Relaxed structures: amorphous As21Ge20Ga14Se45

A learned potential made each cell by melting and quenching, and DFT then relaxed it at 0 K.

A cell of the glass, with its volume free (As20Ga14Ge20Se44), relaxed in r2SCAN+rVV10:
98
Lattice="13.7976 0 0 0 13.7976 0 0 0 13.7976" pbc="T T T"
Se 1.597 7.231 0.202
Ge 0 8.953 0.196
As 5.509 6.693 0.26
Se 0.248 1.177 0.368
Ge 11.902 2.556 0.401
Se 9.883 10.871 0.379
Se 9.652 6.726 0.465
As 6.277 9.036 0.556
Ga 0.863 5.015 0.771
As 12.756 13.022 0.934
Ga 8.65 8.872 0.986
Ge 4.964 1.221 1.298
Ge 8.018 13.606 1.481
Ge 10.548 0.098 1.839
Se 7.099 1.946 2.065
As 3.462 3.05 2.069
Ga 3.44 8.702 2.123
As 3.93 12.866 2.063
Se 12.771 8.773 2.31
Ge 1.194 2.164 2.501
Ga 10.892 10.223 2.471
Se 10.962 2.359 2.574
Se 0.199 4.282 2.932
Ga 9.262 6.519 2.906
As 5.679 9.198 2.941
Se 7.093 5.419 3.158
As 13.559 12.518 3.264
Se 3.382 6.507 3.39
Ge 5.605 11.625 3.399
Se 9.057 8.945 3.451
Se 1.967 10.039 3.545
Se 7.837 12.368 3.508
Se 11.098 12.371 3.809
Se 0.524 0.754 4.276
Se 10.612 5.398 4.448
Ge 5.586 7.092 4.674
Ga 2.08 7.92 4.899
Ga 8.465 4.407 4.968
Se 8.736 2.017 5.161
Se 4.825 12.306 5.534
Se 13.62 7.586 5.592
Ga 3.173 10.628 5.625
Se 3.701 8.523 6.584
Se 1.133 11.592 6.576
Se 12.345 0.462 6.902
Se 7.306 5.195 6.941
Se 13.289 3.893 7.042
Ga 13.748 9.482 7.047
Se 11.49 10.537 7.001
Se 3.353 4.634 7.097
Se 5.768 1.585 7.419
As 9.528 2.03 7.425
Se 8.071 8.662 7.475
Ge 10.75 4.388 7.601
As 7.454 12.006 7.63
Se 2.279 0.881 7.819
Ge 1.115 5.754 7.75
Ga 0.124 1.868 8.157
Ge 7.495 3.231 8.225
Ge 3.739 2.672 8.279
Ge 11.651 12.589 8.357
As 6.381 9.965 8.549
Ga 10.137 9.146 8.575
Se 11.433 7.208 8.869
Se 1.197 9.049 9.075
Ge 1.71 11.625 9.096
Ge 6.301 13.59 9.117
Ge 9.3 12.502 9.186
As 5.818 6.466 9.917
As 4.569 12.314 10.133
Se 13.203 12.275 10.107
Se 10.663 4.016 10.172
Ga 13.269 7.831 10.222
Ge 6.393 4.126 10.323
Ge 11.204 1.529 10.365
Se 8.298 0.469 10.467
Se 0.827 5.812 10.511
Se 13.761 1.969 10.623
Se 4.207 3.047 10.568
Se 9.665 10.533 10.588
As 7.835 7.466 10.806
Ga 12.942 4.211 10.905
As 6.62 9.633 11.096
As 4.162 9.049 11.219
As 4.276 6.686 11.865
Ge 11.701 11.092 12.036
As 3.576 13.558 12.003
Se 12.143 8.542 12.272
Se 7.527 3.819 12.366
As 5.586 1.043 12.698
Se 10.491 1.35 12.794
Ga 7.6 6.188 12.903
As 6.883 12.742 13.122
Se 12.506 4.693 13.341
Se 1.279 10.818 13.274
Ge 3.559 9.727 13.552
Se 2.727 3.742 13.7
As 4.545 12.003 13.682

A cell of the glass, with its volume free (As22Ga14Ge20Se46), relaxed in r2SCAN+rVV10:
102
Lattice="13.9258 0 0 0 13.9258 0 0 0 13.9258" pbc="T T T"
Ge 10.711 7.859 -0.001
Se 11.707 5.698 0.165
Ge 0 1.7 0.608
Se 1.076 5.018 0.76
Ga 10.338 3.771 0.931
Se 2.499 1.489 1.139
As 6.016 7.686 1.149
As 12.038 10.993 1.066
As 5.79 11.215 1.107
Ge 0.455 12.095 1.096
Se 8.849 0.021 1.453
Se 3.836 12.42 1.543
Ga 7.261 1.869 1.645
Se 8.074 4.146 1.879
Se 0.177 7.739 1.99
Ge 2.474 8.427 2.032
Se 8.705 10.096 2.015
Ge 2.876 3.965 2.135
As 9.572 7.885 2.176
As 4.137 6.666 2.33
Se 13.49 0.051 2.633
Se 11.581 3.052 2.816
As 6.517 9.438 2.829
As 13.213 9.775 2.944
Se 5.384 1.796 3.195
Ge 1.599 1.156 3.361
Ga 4.844 13.351 3.536
As 11.271 8.56 3.825
Ga 8.621 13.411 3.829
Ga 9.575 3.649 3.873
Se 2.961 9.684 4.017
Se 1.269 3.334 4.058
Se 10.77 12.336 4.224
Se 6.702 12.192 4.506
As 11.95 6.274 4.604
Ge 4.238 7.679 4.66
Ge 6.825 7.713 4.77
Se 2.903 13.797 4.948
Se 8.759 1.646 5.055
Se 9.701 5.663 5.228
Ga 6.378 2.104 5.437
Se 2.623 6.165 5.616
Ge 10.329 10.24 5.587
As 0.615 11.934 5.556
Se 6.322 4.453 5.894
Se 13.729 0.124 6.468
Ga 11.661 12.896 6.517
As 12.956 7.199 6.694
Se 7.305 8.967 6.703
Se 12.605 10.604 6.674
Ga 4.157 4.753 6.773
Se 4.449 11.305 6.792
As 6.157 0.45 7.268
Se 10.496 2.983 7.437
As 0.035 5.043 7.434
Ge 4.916 8.893 7.357
Se 2.664 2.828 7.485
Ge 2.195 11.445 7.47
Se 9.813 13.043 7.91
Ge 3.919 0.824 8.196
Se 1.613 9.314 8.449
Ge 11.413 6.543 8.53
As 6.809 2.331 8.849
As 12.02 4.21 8.771
Ga 10.498 1.121 8.937
Se 9.015 6.646 8.895
Se 4.509 5.763 9.106
As 2.194 13.245 9.216
Ge 0.98 6.334 9.451
Se 10.565 9.775 9.498
Ga 3.337 3.794 9.69
As 5.436 9.074 9.885
As 5.787 11.548 9.911
Se 8.245 0.884 10.212
Se 12.556 1.441 10.166
Ge 8.456 8.815 10.175
Se 4.807 1.865 10.297
Ge 3.11 9.598 10.281
Se 13.52 11.476 10.345
Se 12.678 7.046 10.551
As 3.525 11.993 10.929
Se 1.34 4.216 10.954
Ga 9.594 5.675 11.163
Se 7.522 4.374 11.252
Ge 11.568 10.604 11.432
Ge 12.721 13.418 11.424
Ge 5.743 6.116 11.545
Ge 11.878 4.665 11.634
Se 7.458 11.582 11.822
Se 2.064 8.079 12.128
Ga 8.157 2.262 12.212
Se 10.647 12.673 12.279
Se 8.769 7.686 12.497
Ga 2.375 5.516 12.8
Se 10.385 2.308 12.985
Se 0.611 13.692 12.97
Se 4.555 4.669 13.054
As 12.59 9.304 13.259
Se 6.207 1.33 13.428
As 5.161 9.438 13.453
Ga 7.127 12.958 13.773
As 2.763 9.721 13.856

A cell of the glass, with its volume free (As20Ga14Ge20Se44), relaxed in r2SCAN+rVV10:
98
Lattice="13.8302 0 0 0 13.8302 0 0 0 13.8302" pbc="T T T"
Se 12.91 4.439 0.299
Ga 6.399 6.592 0.323
As 13.188 8.457 0.366
Se 1.388 9.695 0.76
Se 8.643 7.223 0.887
As 13.199 12.591 0.95
As 8.048 13.039 1.075
Ge 0.16 2.521 1.175
Se 5.949 4.407 1.36
Se 4.59 7.989 1.421
Ga 5.697 10.204 1.448
As 9.236 10.956 1.824
Ge 7.98 2.731 1.915
Ge 12.239 0.853 1.957
Se 4.417 12.117 2.034
Se 9.96 4.15 2.07
Se 11.814 9.045 2.25
As 9.702 0.54 2.38
As 6.269 13.468 2.808
Ge 12.602 11.241 2.94
Ge 1.421 3.521 3.136
Se 7.406 9.797 3.154
Ga 4.548 4.39 3.323
Se 2.506 5.721 3.383
Se 3.458 2.182 3.454
Ge 10.744 12.677 3.821
Ge 9.164 5.454 3.956
Se 0.66 10.841 4.303
Se 12.438 0.552 4.421
Ge 7.34 2.663 4.537
Ga 7.112 11.874 4.46
Ge 13.153 8.275 4.727
Se 6.089 4.823 5.111
Se 11.346 6.125 5.073
Se 0.351 3.268 5.269
Se 9.47 3.282 5.525
Se 9.122 12.759 5.524
Se 11.356 9.714 5.657
Ga 2.386 1.975 5.777
Se 7.849 7.727 5.891
Ge 0.098 12.723 6.029
Se 2.446 13.486 5.969
Se 6.069 1.289 6.08
Ge 1.957 5.447 6.064
Ge 10.172 7.767 6.37
Se 5.818 11.278 6.43
Se 3.867 7.531 6.483
Ga 5.56 3.393 7.062
Se 13.814 7.185 7.288
Ga 7.22 9.483 7.369
Se 3.197 3.527 7.497
Ga 1.994 8.319 7.817
Ga 9.289 3.823 7.865
Ge 7.388 12.8 7.895
Se 1.851 10.631 8.218
Se 9.099 10.796 8.207
Se 13.757 0.947 8.379
Ge 12.437 8.939 8.549
As 5.042 6.938 8.602
Se 7.046 4.337 8.732
As 11.182 5.173 8.682
As 10.333 7.477 8.774
Se 9.509 1.549 8.899
Se 5.959 9 9.312
Ga 11.701 0.699 9.577
Se 11.852 12.042 9.671
As 2.975 7.332 9.942
Se 0.414 4.488 10.186
As 6.343 12.299 10.237
As 5.004 0.564 10.539
Ge 1.353 10.217 10.528
Ga 9.633 11.206 10.506
As 0.908 0.592 10.559
As 2.912 13.008 10.624
Se 13.574 8.412 10.811
As 3.906 3.364 10.978
Se 10.484 4.919 11.031
Ga 9.564 2.606 11.111
Ga 6.224 4.207 11.235
Ge 2.386 5.288 11.269
As 3.542 9.242 11.326
Ge 13.663 12.052 11.368
Se 8.363 12.973 11.394
Ga 12.63 3.87 11.83
Se 6.253 6.527 11.785
Se 11.671 1.554 11.908
Se 10.083 9.187 11.863
Se 7.59 2.573 12.39
Ge 12.28 10.176 12.62
Se 6.555 10.263 13.029
As 4.937 0.534 13.052
As 1.509 1.754 13.054
As 2.64 13.306 13.148
As 3.758 2.763 13.381
Se 1.893 6.054 13.48
Ge 2.903 8.191 13.481
Ge 8.587 9.408 13.827
Se 11.088 12.08 13.764

A cell of the glass, with its volume free (As22Ga14Ge20Se46), relaxed in r2SCAN+rVV10:
102
Lattice="14.0179 0 0 0 14.0179 0 0 0 14.0179" pbc="T T T"
As 8.487 9.384 0.322
Ga 0.687 12.644 0.255
Se 13.109 5.637 0.384
Ge 12.075 7.801 0.419
As 10.528 10.94 0.575
As 1.114 2.291 0.694
Se 2.601 11.232 0.85
As 9.71 7.296 1.105
As 8.348 0.368 1.243
Ge 1.668 9.147 1.234
As 13.314 9.563 1.666
As 11.682 0.071 1.96
Se 4.847 1.127 2.203
Se 3.91 4.831 2.202
As 9.739 12.576 2.188
Ga 2.884 2.632 2.345
Se 5.716 11.085 2.373
Se 13.727 12.988 2.424
Se 8.629 4.134 2.765
Se 2.872 8.097 3.08
As 6.714 7.534 3.175
Ge 8.467 1.764 3.331
Ge 4.905 9.219 3.521
Ga 4.698 13.024 3.474
Se 11.962 3.16 3.841
Se 8.356 9.167 3.762
Ga 13.458 8.564 3.928
Se 13.825 6.256 4.129
Se 2.522 12.672 4.347
Ge 6.1 2.038 4.41
As 10.68 1.209 4.466
Se 1.955 3.079 4.597
Ga 8.369 4.741 5.027
Se 11.52 9.77 4.983
Se 6.422 13.575 5.084
Ga 13.712 2.376 5.223
Se 6.345 6.233 5.221
Se 10.43 5.971 5.582
Ga 9.678 8.292 5.551
Se 0.952 9.936 5.569
Ge 3.754 1.718 5.667
Se 13.285 0.105 5.892
Se 9.666 12.467 5.996
Se 4.823 9.562 6.064
Ga 0.204 6.112 6.453
As 2.965 13.548 6.528
Ge 10.034 2.209 6.666
Se 7.796 3.141 6.729
Se 2.643 6.244 6.711
Ga 2.607 8.652 6.804
Ga 12.972 9.703 6.882
Ga 6.387 7.874 7.059
Se 13.668 3.875 7.31
Ge 11.241 4.268 7.3
Ge 5.485 12.42 7.251
Ge 7.993 11.462 7.408
As 0.888 0.287 7.61
Se 8.52 8.974 7.59
Se 3.736 3.085 7.692
Se 12.938 7.585 8.003
Ga 10.664 13.025 8.044
Se 6.603 0.404 8.572
Se 12.422 11.307 8.625
Se 10.784 1.245 8.721
As 0.624 12.254 9.017
Ge 4.623 1.599 9.227
Se 2.68 8.852 9.205
Ge 3.085 6.326 9.3
Se 5.791 7.1 9.301
As 9.486 6.549 9.355
Se 10.847 4.614 9.637
Se 9.127 11.806 9.628
As 7.399 5.277 9.888
Se 5.517 10.908 10.04
Se 3.185 13.798 9.969
Ge 0.174 8.49 10.152
Ga 6.999 12.744 10.363
Se 0.321 6.07 10.612
As 13.529 13.583 10.779
Se 5.067 2.983 11.005
Se 1.462 3.058 10.979
Ge 1.54 0.764 11.533
Se 8.974 1.717 11.616
Ge 9.897 7.447 11.631
Ge 4.156 12.085 11.72
Se 8.096 8.971 12.011
Ga 6.693 1.768 12.211
Se 11.894 8.662 12.151
As 13.407 11.705 12.365
Ge 7.291 5.522 12.48
As 11.006 12.334 12.594
Se 6.265 13.384 12.57
Ge 0.911 6.03 12.933
Ge 2.129 3.869 13.138
Se 5.336 6.739 13.133
Se 2.037 8.121 13.096
As 9.626 5.681 13.281
As 11.756 0.459 13.552
As 2.365 0.407 13.748
As 9.799 1.899 13.9
Se 6.628 3.549 13.923
Ge 4.409 4.65 13.943

A cell of the glass, with its volume free (As20Ga14Ge20Se44), relaxed in r2SCAN+rVV10:
98
Lattice="13.6996 0 0 0 13.6996 0 0 0 13.6996" pbc="T T T"
Ge 1.945 8.516 0.2
Se 5.533 10.267 0.203
As 9.313 7.2 0.33
Ge 7.226 12.281 0.451
As 10.452 3.196 0.703
As 0.414 1.286 0.918
Se 1.864 11.015 1.106
As 10.354 9.342 1.179
Ga 0.12 3.726 1.327
Se 10.229 13.396 1.27
As 8.155 3.779 1.508
As 7.133 7.695 1.58
Se 13.457 7.967 1.578
Se 4.609 0.136 1.705
Ga 2.933 5.445 1.714
Se 11.784 4.849 1.821
Ga 4.151 11.482 1.781
Se 3.611 7.687 1.852
Se 4.496 3.695 1.987
As 10.678 1.621 2.627
Ga 0.491 9.979 2.802
Se 7.963 11.491 2.763
As 8.609 9.162 2.92
As 8.377 2.122 3.397
Se 1.311 4.754 3.425
As 7.005 5.905 3.399
Se 12.191 11.084 3.45
Ga 0.432 7.007 3.677
Ga 3.653 13.516 3.803
Se 9.345 5.907 3.927
Se 1.281 0.001 4.07
Se 4.385 11.18 4.231
Se 1.986 8.813 4.49
Ge 6.546 12.476 4.589
Ge 9.317 3.75 5.04
As 12.911 2.33 5.076
Se 6.363 7.47 5.333
Se 9.912 13.68 5.282
Se 4.099 1.515 5.525
Se 12.647 7.391 5.589
Ge 10.307 8.67 5.588
Ge 12.849 11.471 5.707
Ge 12.138 0.176 6.093
Ge 0.339 9.315 6.223
Ge 1.932 0.622 6.257
As 11.456 3.876 6.308
Se 7.407 10.74 6.313
Se 0.784 2.593 6.934
Se 2.768 5.861 6.918
As 6.011 1.082 7
Se 7.9 4.061 6.966
Ga 9.31 12.091 6.953
Ga 7.803 6.468 7.106
Ga 4.724 7.127 7.241
Se 11.154 10.565 7.267
Se 4.077 9.509 7.413
Se 9.821 7.481 7.627
Se 1.764 12.482 7.642
Ge 5.518 3.38 8.04
Ga 5.839 11.019 8.191
As 10.845 2.727 8.473
As 12.476 0.814 8.553
Se 0.365 9.178 8.564
Se 13.442 5.681 8.7
As 5.211 13.301 8.713
Se 8.89 13.472 8.852
Se 6.321 6.85 9.03
Ge 2.061 5.66 9.19
Ga 2.618 9.188 9.316
Ge 2.875 13.482 9.832
Se 2.759 3.436 9.887
Ge 10.951 13.064 10.001
Se 6.633 2.775 10.108
Ge 12.281 4.111 10.053
Se 9.238 5.769 10.433
Se 6.727 10.742 10.443
Ge 13.449 2.018 10.728
Se 2.981 7.245 10.672
As 10.61 8.654 10.695
Ge 6.848 13.495 10.706
Ga 6.98 5.035 10.773
Se 2.622 11.077 10.854
Se 11.214 1.231 11.65
Ge 10.975 11.024 11.594
Ga 4.793 11.348 11.85
As 8.46 8.463 12.034
Ge 10.974 5.202 12.086
Se 12.095 7.456 12.121
Se 4.693 13.695 12.15
Ge 2.863 3.175 12.299
As 1.442 1.134 12.416
Se 5.785 5.774 12.717
Se 12.916 11.579 12.814
As 9.056 10.651 13.179
Se 1.543 4.982 13.336
Ge 5.166 3.599 13.418
Ga 12.177 0.045 13.64
Se 7.169 2.258 13.591

A cell of the glass, with its volume free (As22Ga14Ge20Se46), relaxed in r2SCAN+rVV10:
102
Lattice="13.9585 0 0 0 13.9585 0 0 0 13.9585" pbc="T T T"
As 10.775 8.176 0.234
Ge 10.724 12.04 0.194
Ga 7.727 3.502 0.386
Ge 3.158 13.461 0.74
As 5.235 0.787 0.936
Se 11.155 3.249 0.946
Ga 5.08 6.121 0.919
Se 11.861 10.147 1.113
Ga 12.347 1.098 1.163
Ge 2.982 10.294 1.314
Se 13.15 6.693 1.405
As 4.166 2.934 1.499
Se 2.828 6.622 1.503
As 1.286 12.036 1.685
Se 7.436 11.787 1.926
Ga 8.441 13.921 2.135
Ge 8.49 6.307 2.269
Se 10.848 13.361 2.262
As 1.194 3.564 2.388
Se 8.616 8.682 2.635
As 0.11 1.348 2.907
As 7.969 3.115 2.948
Se 6.137 6.163 3.122
Ge 13.449 5.218 3.204
Se 4.587 9.629 3.179
Ga 5.674 3.742 3.324
Ge 11.458 3.816 3.308
Ge 10.932 8.538 3.771
Ga 5.858 11.698 3.757
Se 0.701 9.347 3.901
As 9.325 4.817 4.051
As 8.405 1.141 4.254
As 12.164 1.688 4.44
Se 4.46 13.492 4.392
Se 11.079 10.904 4.785
Ga 2.851 9.315 4.893
Ge 7.401 8.453 5.093
As 13.339 6.594 5.278
Ga 6.193 0.893 5.361
Se 1.663 3.525 5.483
Ga 13.466 10.756 5.453
Se 7.483 10.984 5.486
Se 5.04 3.116 5.605
Se 3.531 6.957 5.649
Se 0.469 12.926 5.698
Se 9.72 7.72 5.989
Ge 13.387 2.956 6.156
Ge 1.486 5.777 6.282
Se 12.141 4.961 6.6
Ga 10.653 9.751 6.871
Se 3.318 10.423 6.979
As 8.405 4.815 7.112
Se 9.428 2.663 7.401
As 5.945 4.423 7.488
Se 13.041 9.371 7.473
Se 6.645 0.305 7.738
Ge 4.05 8.287 7.733
Se 11.133 13.201 7.662
Ge 6.517 10.76 7.805
Ge 13.51 13.577 7.781
Se 6.406 8.183 7.896
Se 13.72 1.925 8.257
Se 1.427 5.446 8.618
Se 9.08 10.283 8.636
Ge 5.918 2.388 8.837
Ge 4.347 13.491 8.82
Se 3.639 1.889 9.171
Se 8.963 5.675 9.293
Ge 2.599 7.308 9.494
Ga 13.833 10.459 9.516
Se 0.795 12.672 9.55
Ge 10.52 11.989 9.589
Ga 9.249 3.307 9.734
As 10.95 8.623 10.691
Se 1.162 8.78 10.678
Se 7.169 2.624 10.788
Se 4.898 9.795 10.758
Se 8.907 13.164 10.893
Se 11.122 2.625 11.021
As 11.983 10.798 11.115
Se 3.834 6.197 11.208
Se 5.463 13.191 11.198
Ge 3.341 11.723 11.63
Se 12.133 5.598 11.798
Ga 10.201 0.871 12.214
As 4.625 1.224 12.404
As 7.654 7.074 12.361
As 12.545 7.864 12.446
Ge 4.096 8.283 12.358
As 9.227 9.086 12.437
Se 2.341 0.416 12.641
Ge 8.351 11.61 12.999
Se 12.244 13.719 13.027
Se 0.813 11.374 13.453
As 5.427 4.059 13.668
Se 8.296 1.11 13.792
Se 0.905 3.456 13.933
Ga 12.936 4.787 13.875
As 9.061 5.613 13.9
Se 6.061 8.159 13.886
As 2.134 8.369 13.946
Se 4.541 11.528 13.881
